Relaxed structures: P63/mmc GaS(0001) on R3m MoS2(0001)

3 cells of GaS(0001) on 4 of MoS2(0001), with [01-10] along [1-210]; the film is strained by +2.5% and +2.5% in the plane and −1.2% along its normal. The learned potential PET-MAD placed the film on the substrate, for up to three pairs of terminations. DFT then relaxed up to 6 Å on each side of the interface, with the rest of the substrate held and the rest of the film rigid, and the same atoms of each slab alone.

The strained slab of P63/mmc GaS(0001) alone (18 Ga and 18 S atoms), relaxed in r2SCAN+rVV10:
36
Lattice="6.3551 0 0 -3.1776 5.5037 0 0 0 33.6" pbc="T T F"
S -0.062 0.935 6.912
S 3.114 2.768 6.912
S -0.062 4.603 6.912
Ga 2.056 0.933 7.942
Ga -1.122 2.769 7.942
Ga 2.056 4.603 7.942
Ga 2.056 0.934 10.384
Ga -1.122 2.769 10.384
Ga 2.056 4.604 10.384
S -0.063 0.935 11.415
S 3.115 2.769 11.415
S -0.063 4.604 11.415
S 2.056 0.938 14.543
S -1.121 2.772 14.543
S 2.056 4.607 14.543
Ga -0.062 0.937 15.58
Ga 3.115 2.771 15.58
Ga -0.062 4.606 15.58
Ga -0.064 0.934 18.02
Ga 3.114 2.769 18.02
Ga -0.064 4.604 18.02
S 2.056 0.934 19.055
S -1.122 2.769 19.055
S 2.056 4.604 19.055
S -0.064 0.937 22.184
S 3.113 2.772 22.184
S -0.064 4.606 22.184
Ga 2.056 0.937 23.218
Ga -1.122 2.771 23.218
Ga 2.056 4.606 23.218
Ga 2.054 0.935 25.667
Ga -1.123 2.769 25.667
Ga 2.054 4.604 25.667
S -0.064 0.936 26.709
S 3.114 2.771 26.709
S -0.064 4.605 26.709
